Relaxed surfaces of FeCoAl2 (P4/mmm)

Miller indices refer to the conventional cell with roughly a = 4.0 Å, c = 2.8 Å. A slab's termination, or an adsorbate's site, needn't be the most stable one. Unless it was free, the lattice is the bulk crystal's, which may come from another functional.

A (111) slab with Cl added as an adsorbate (Al30ClCo15Fe15, net moment 21 μB), relaxed in RPBE with the first 36 atoms held:
61
Lattice="6.6327 4.7197 0 -1.7213 9.4394 0 0 0 22.2799" pbc="T T F"
Al 2.332 3.523 5.66
Al 0.734 5.768 5.66
Al 5.73 5.768 5.66
Al -1.027 8.243 5.66
Al 3.969 8.243 5.66
Al 2.371 10.488 5.66
Co 1.608 1.144 5.871
Fe -0.19 3.419 5.925
Fe 4.805 3.419 5.925
Co 3.245 5.864 5.871
Fe 1.447 8.139 5.925
Co 4.883 10.584 5.871
Fe 3.419 2.433 7.721
Fe 0.061 7.153 7.721
Fe 5.056 7.153 7.721
Co 0.026 0.019 7.848
Co 1.663 4.738 7.848
Co 3.3 9.458 7.848
Al 0.905 2.368 7.892
Al -0.825 4.799 7.892
Al 4.171 4.799 7.892
Al 2.542 7.087 7.892
Al 0.812 9.519 7.892
Al 4.18 11.807 7.892
Fe 1.721 1.225 9.89
Co 0.042 3.585 9.89
Al 2.54 3.585 9.89
Co 5.038 3.585 9.89
Al 0.861 5.945 9.89
Fe 3.358 5.945 9.89
Al 5.856 5.945 9.89
Al -0.819 8.304 9.89
Co 1.679 8.304 9.89
Al 4.177 8.304 9.89
Al 2.498 10.664 9.89
Fe 4.996 10.664 9.89
Al 0.911 2.381 11.91
Al -0.819 4.797 11.891
Al 4.173 4.787 11.87
Al 2.548 7.086 11.883
Co 5.054 7.148 11.949
Co 0.047 7.152 11.935
Al 0.806 9.527 11.863
Al 4.194 11.802 11.904
Co 1.7 11.859 11.919
Fe 0.022 0.02 12.044
Fe 1.661 4.732 12.057
Fe 3.302 9.454 12.051
Fe 5.25 3.751 13.844
Fe 1.851 8.518 13.817
Fe 0.272 3.782 13.917
Co 3.504 5.957 13.894
Co 0.128 10.719 13.914
Al 1.072 6.174 14.047
Co 5.202 10.725 13.953
Al 2.74 3.613 14.103
Al 6.005 6.09 14.101
Al 4.257 8.267 14.075
Al -0.642 8.359 14.121
Al 2.649 10.842 14.083
Cl 5.479 9.299 15.842

A (111) slab with Cl added as an adsorbate (Al30ClCo15Fe15, net moment 21.5 μB), relaxed in RPBE with the first 36 atoms held:
61
Lattice="6.6327 4.7197 0 -1.7213 9.4394 0 0 0 22.2799" pbc="T T F"
Al 2.332 3.523 5.66
Al 0.734 5.768 5.66
Al 5.73 5.768 5.66
Al -1.027 8.243 5.66
Al 3.969 8.243 5.66
Al 2.371 10.488 5.66
Co 1.608 1.144 5.871
Fe -0.19 3.419 5.925
Fe 4.805 3.419 5.925
Co 3.245 5.864 5.871
Fe 1.447 8.139 5.925
Co 4.883 10.584 5.871
Fe 3.419 2.433 7.721
Fe 0.061 7.153 7.721
Fe 5.056 7.153 7.721
Co 0.026 0.019 7.848
Co 1.663 4.738 7.848
Co 3.3 9.458 7.848
Al 0.905 2.368 7.892
Al -0.825 4.799 7.892
Al 4.171 4.799 7.892
Al 2.542 7.087 7.892
Al 0.812 9.519 7.892
Al 4.18 11.807 7.892
Fe 1.721 1.225 9.89
Co 0.042 3.585 9.89
Al 2.54 3.585 9.89
Co 5.038 3.585 9.89
Al 0.861 5.945 9.89
Fe 3.358 5.945 9.89
Al 5.856 5.945 9.89
Al -0.819 8.304 9.89
Co 1.679 8.304 9.89
Al 4.177 8.304 9.89
Al 2.498 10.664 9.89
Fe 4.996 10.664 9.89
Al 0.908 2.365 11.898
Al -0.831 4.805 11.874
Al 4.161 4.805 11.877
Co 0.061 7.147 11.931
Al 2.546 7.08 11.874
Co 5.051 7.155 11.931
Al 0.811 9.522 11.898
Al 4.182 11.796 11.877
Co 3.402 2.421 11.955
Fe 0.019 0.014 12.089
Fe 1.646 4.741 12.052
Fe 3.297 9.44 12.052
Fe 5.237 3.726 13.812
Fe 0.254 3.779 13.822
Fe 1.932 8.441 13.822
Co 3.475 6.046 13.908
Co 5.129 10.741 13.908
Co 1.883 1.34 13.954
Al 2.739 3.68 14.104
Al 1.001 6.117 14.144
Al 5.963 6.117 14.11
Al -0.621 8.348 14.11
Al 4.386 8.381 14.144
Al 2.653 10.821 14.104
Cl 0.937 0.666 16

A (111) slab with Cl added as an adsorbate (Al30ClCo15Fe15, net moment 21.6 μB), relaxed in RPBE with the first 36 atoms held:
61
Lattice="6.6327 4.7197 0 -1.7213 9.4394 0 0 0 22.2799" pbc="T T F"
Al 2.332 3.523 5.66
Al 0.734 5.768 5.66
Al 5.73 5.768 5.66
Al -1.027 8.243 5.66
Al 3.969 8.243 5.66
Al 2.371 10.488 5.66
Co 1.608 1.144 5.871
Fe -0.19 3.419 5.925
Fe 4.805 3.419 5.925
Co 3.245 5.864 5.871
Fe 1.447 8.139 5.925
Co 4.883 10.584 5.871
Fe 3.419 2.433 7.721
Fe 0.061 7.153 7.721
Fe 5.056 7.153 7.721
Co 0.026 0.019 7.848
Co 1.663 4.738 7.848
Co 3.3 9.458 7.848
Al 0.905 2.368 7.892
Al -0.825 4.799 7.892
Al 4.171 4.799 7.892
Al 2.542 7.087 7.892
Al 0.812 9.519 7.892
Al 4.18 11.807 7.892
Fe 1.721 1.225 9.89
Co 0.042 3.585 9.89
Al 2.54 3.585 9.89
Co 5.038 3.585 9.89
Al 0.861 5.945 9.89
Fe 3.358 5.945 9.89
Al 5.856 5.945 9.89
Al -0.819 8.304 9.89
Co 1.679 8.304 9.89
Al 4.177 8.304 9.89
Al 2.498 10.664 9.89
Fe 4.996 10.664 9.89
Al 0.902 2.378 11.87
Co 3.408 2.432 11.923
Al -0.818 4.792 11.88
Al 4.18 4.792 11.87
Al 2.543 7.093 11.899
Co 5.052 7.142 11.923
Al 0.818 9.517 11.899
Al 4.175 11.816 11.88
Co 0.057 7.15 11.982
Fe 0.024 0.027 12.055
Fe 1.671 4.734 12.055
Fe 3.287 9.449 12.075
Co 1.816 1.35 13.872
Fe 0.291 3.739 13.855
Fe 5.265 3.769 13.855
Co 3.508 5.993 13.872
Fe 1.961 8.505 13.904
Co 5.09 10.731 13.884
Al 2.752 3.658 14.137
Al 0.988 6.083 14.105
Al 5.995 6.121 14.137
Al 4.42 8.348 14.087
Al -0.646 8.38 14.105
Al 2.619 10.879 14.087
Cl 0.972 7.801 16.001
